Relaxed structures from a DFT study of BF3 adsorbed on Mo(110)

They can include metastable forms and reference structures, such as a clean host or a free molecule. Learned potentials proposed many of the starting structures, and made any amorphous part.

A slab (BF3Mo64), relaxed in rev-vdW-DF2 with the first 32 atoms held:
68
Lattice="10.9074 0 0 -3.6358 10.2836 0 0 0 25" pbc="T T F"
Mo 0 0 6
Mo 2.727 0 6
Mo 5.454 0 6
Mo 8.181 0 6
Mo -0.909 2.571 6
Mo 1.818 2.571 6
Mo 4.545 2.571 6
Mo 7.272 2.571 6
Mo -1.818 5.142 6
Mo 0.909 5.142 6
Mo 3.636 5.142 6
Mo 6.363 5.142 6
Mo -2.727 7.713 6
Mo 0 7.713 6
Mo 2.727 7.713 6
Mo 5.454 7.713 6
Mo 0.909 1.285 8.226
Mo 3.636 1.285 8.226
Mo 6.363 1.285 8.226
Mo 9.089 1.285 8.226
Mo 0 3.856 8.226
Mo 2.727 3.856 8.226
Mo 5.454 3.856 8.226
Mo 8.181 3.856 8.226
Mo -0.909 6.427 8.226
Mo 1.818 6.427 8.226
Mo 4.545 6.427 8.226
Mo 7.272 6.427 8.226
Mo -1.818 8.998 8.226
Mo 0.909 8.998 8.226
Mo 3.636 8.998 8.226
Mo 6.363 8.998 8.226
Mo 0 0 10.459
Mo 5.454 0 10.468
Mo 8.18 -0.001 10.461
Mo 1.818 2.571 10.456
Mo 4.547 2.574 10.466
Mo 7.276 2.569 10.463
Mo 9.991 2.573 10.468
Mo 0.904 5.148 10.468
Mo 3.636 5.142 10.459
Mo 6.371 5.138 10.471
Mo 9.085 5.145 10.477
Mo -2.721 7.706 10.471
Mo 0.004 7.709 10.463
Mo 2.727 7.713 10.461
Mo 5.454 7.713 10.458
Mo -0.911 10.281 10.466
Mo 0.916 1.28 12.604
Mo 3.634 1.287 12.598
Mo 6.367 1.278 12.598
Mo 9.089 1.275 12.589
Mo 0.044 3.825 12.565
Mo 2.734 3.851 12.604
Mo 5.434 3.852 12.585
Mo 1.828 6.431 12.589
Mo 4.531 6.426 12.583
Mo 7.268 6.43 12.615
Mo -1.82 9.018 12.585
Mo 0.918 8.997 12.598
Mo 3.635 8.999 12.598
Mo 6.359 9.012 12.583
Mo 8.186 3.84 12.666
Mo -0.891 6.429 12.666
B 8.484 5.571 14.582
F 8.394 4.206 14.973
F -1.167 6.11 14.974
F 7.422 6.321 15.096

A slab (BF3Mo64), relaxed in rev-vdW-DF2 with the first 32 atoms held:
68
Lattice="10.9074 0 0 -3.6358 10.2836 0 0 0 25" pbc="T T F"
Mo 0 0 6
Mo 2.727 0 6
Mo 5.454 0 6
Mo 8.181 0 6
Mo -0.909 2.571 6
Mo 1.818 2.571 6
Mo 4.545 2.571 6
Mo 7.272 2.571 6
Mo -1.818 5.142 6
Mo 0.909 5.142 6
Mo 3.636 5.142 6
Mo 6.363 5.142 6
Mo -2.727 7.713 6
Mo 0 7.713 6
Mo 2.727 7.713 6
Mo 5.454 7.713 6
Mo 0.909 1.285 8.226
Mo 3.636 1.285 8.226
Mo 6.363 1.285 8.226
Mo 9.089 1.285 8.226
Mo 0 3.856 8.226
Mo 2.727 3.856 8.226
Mo 5.454 3.856 8.226
Mo 8.181 3.856 8.226
Mo -0.909 6.427 8.226
Mo 1.818 6.427 8.226
Mo 4.545 6.427 8.226
Mo 7.272 6.427 8.226
Mo -1.818 8.998 8.226
Mo 0.909 8.998 8.226
Mo 3.636 8.998 8.226
Mo 6.363 8.998 8.226
Mo 0 0 10.463
Mo 2.728 0.001 10.465
Mo 5.453 0 10.467
Mo 8.181 0 10.464
Mo -0.909 2.571 10.462
Mo 1.817 2.572 10.462
Mo 4.544 2.57 10.465
Mo 7.272 2.57 10.463
Mo -1.818 5.142 10.464
Mo 0.908 5.142 10.462
Mo 3.636 5.142 10.463
Mo 6.362 5.141 10.464
Mo -2.726 7.713 10.464
Mo 0.001 7.713 10.463
Mo 2.727 7.713 10.464
Mo 5.454 7.712 10.462
Mo 0.905 1.286 12.595
Mo 3.636 1.286 12.6
Mo 6.364 1.286 12.605
Mo 9.091 1.286 12.596
Mo 0 3.856 12.598
Mo 2.725 3.86 12.595
Mo 5.452 3.859 12.597
Mo 8.181 3.855 12.597
Mo -0.908 6.427 12.597
Mo 1.818 6.426 12.596
Mo 4.546 6.426 12.599
Mo 7.271 6.428 12.598
Mo -1.821 8.999 12.597
Mo 0.909 8.996 12.605
Mo 3.642 8.994 12.592
Mo 6.364 8.997 12.599
B 4.907 0.383 15.757
F 6.112 0.94 15.827
F 3.822 1.151 15.796
F 1.146 9.346 15.825

A slab (BF3Mo64), relaxed in rev-vdW-DF2 with the first 32 atoms held:
68
Lattice="10.9074 0 0 -3.6358 10.2836 0 0 0 25" pbc="T T F"
Mo 0 0 6
Mo 2.727 0 6
Mo 5.454 0 6
Mo 8.181 0 6
Mo -0.909 2.571 6
Mo 1.818 2.571 6
Mo 4.545 2.571 6
Mo 7.272 2.571 6
Mo -1.818 5.142 6
Mo 0.909 5.142 6
Mo 3.636 5.142 6
Mo 6.363 5.142 6
Mo -2.727 7.713 6
Mo 0 7.713 6
Mo 2.727 7.713 6
Mo 5.454 7.713 6
Mo 0.909 1.285 8.226
Mo 3.636 1.285 8.226
Mo 6.363 1.285 8.226
Mo 9.089 1.285 8.226
Mo 0 3.856 8.226
Mo 2.727 3.856 8.226
Mo 5.454 3.856 8.226
Mo 8.181 3.856 8.226
Mo -0.909 6.427 8.226
Mo 1.818 6.427 8.226
Mo 4.545 6.427 8.226
Mo 7.272 6.427 8.226
Mo -1.818 8.998 8.226
Mo 0.909 8.998 8.226
Mo 3.636 8.998 8.226
Mo 6.363 8.998 8.226
Mo 0.001 -0.001 10.463
Mo 2.727 0 10.462
Mo 5.452 0.001 10.462
Mo 8.18 -0.001 10.465
Mo -0.909 2.57 10.464
Mo 1.818 2.571 10.464
Mo 4.544 2.571 10.462
Mo 7.272 2.571 10.463
Mo -1.817 5.141 10.462
Mo 0.909 5.142 10.464
Mo 3.637 5.141 10.463
Mo 6.363 5.142 10.464
Mo -2.727 7.713 10.464
Mo 0 7.713 10.463
Mo 2.728 7.713 10.465
Mo 5.453 7.713 10.467
Mo 0.91 1.284 12.597
Mo 3.636 1.285 12.598
Mo 6.361 1.289 12.595
Mo 9.088 1.288 12.597
Mo -0.001 3.857 12.598
Mo 2.728 3.856 12.597
Mo 5.454 3.855 12.596
Mo 8.182 3.855 12.599
Mo -0.907 6.426 12.599
Mo 1.815 6.428 12.597
Mo 4.545 6.426 12.605
Mo 7.278 6.423 12.591
Mo -1.817 8.998 12.596
Mo 0.905 8.999 12.595
Mo 3.636 8.998 12.6
Mo 6.364 8.999 12.605
F 4.785 6.776 15.819
B 4.91 8.097 15.751
F 6.114 8.654 15.819
F 3.825 8.865 15.794

A slab (BF3Mo64), relaxed in rev-vdW-DF2 with the first 32 atoms held:
68
Lattice="10.9074 0 0 -3.6358 10.2836 0 0 0 25" pbc="T T F"
Mo 0 0 6
Mo 2.727 0 6
Mo 5.454 0 6
Mo 8.181 0 6
Mo -0.909 2.571 6
Mo 1.818 2.571 6
Mo 4.545 2.571 6
Mo 7.272 2.571 6
Mo -1.818 5.142 6
Mo 0.909 5.142 6
Mo 3.636 5.142 6
Mo 6.363 5.142 6
Mo -2.727 7.713 6
Mo 0 7.713 6
Mo 2.727 7.713 6
Mo 5.454 7.713 6
Mo 0.909 1.285 8.226
Mo 3.636 1.285 8.226
Mo 6.363 1.285 8.226
Mo 9.089 1.285 8.226
Mo 0 3.856 8.226
Mo 2.727 3.856 8.226
Mo 5.454 3.856 8.226
Mo 8.181 3.856 8.226
Mo -0.909 6.427 8.226
Mo 1.818 6.427 8.226
Mo 4.545 6.427 8.226
Mo 7.272 6.427 8.226
Mo -1.818 8.998 8.226
Mo 0.909 8.998 8.226
Mo 3.636 8.998 8.226
Mo 6.363 8.998 8.226
Mo 0 0 10.463
Mo 2.727 0 10.462
Mo 5.454 0 10.464
Mo 8.181 0.001 10.464
Mo -0.909 2.572 10.465
Mo 1.819 2.57 10.462
Mo 4.545 2.571 10.462
Mo 7.271 2.572 10.463
Mo -1.818 5.142 10.467
Mo 0.908 5.141 10.465
Mo 3.636 5.142 10.463
Mo 6.363 5.142 10.464
Mo -2.727 7.713 10.464
Mo -0.001 7.713 10.463
Mo 2.727 7.712 10.464
Mo 5.453 7.713 10.462
Mo 0.911 1.282 12.595
Mo 3.636 1.285 12.599
Mo 6.362 1.287 12.597
Mo 9.091 1.283 12.597
Mo 0 3.856 12.599
Mo 2.731 3.856 12.595
Mo 5.452 3.856 12.596
Mo 8.179 3.855 12.605
Mo -0.909 6.429 12.605
Mo 1.821 6.427 12.597
Mo 4.543 6.428 12.599
Mo 7.265 6.432 12.591
Mo -1.818 8.999 12.596
Mo 0.908 8.998 12.597
Mo 3.636 8.998 12.598
Mo 6.361 8.999 12.599
F -0.187 3.994 15.803
F 8.43 4.196 15.823
B -1.274 4.757 15.759
F -1.155 6.079 15.826
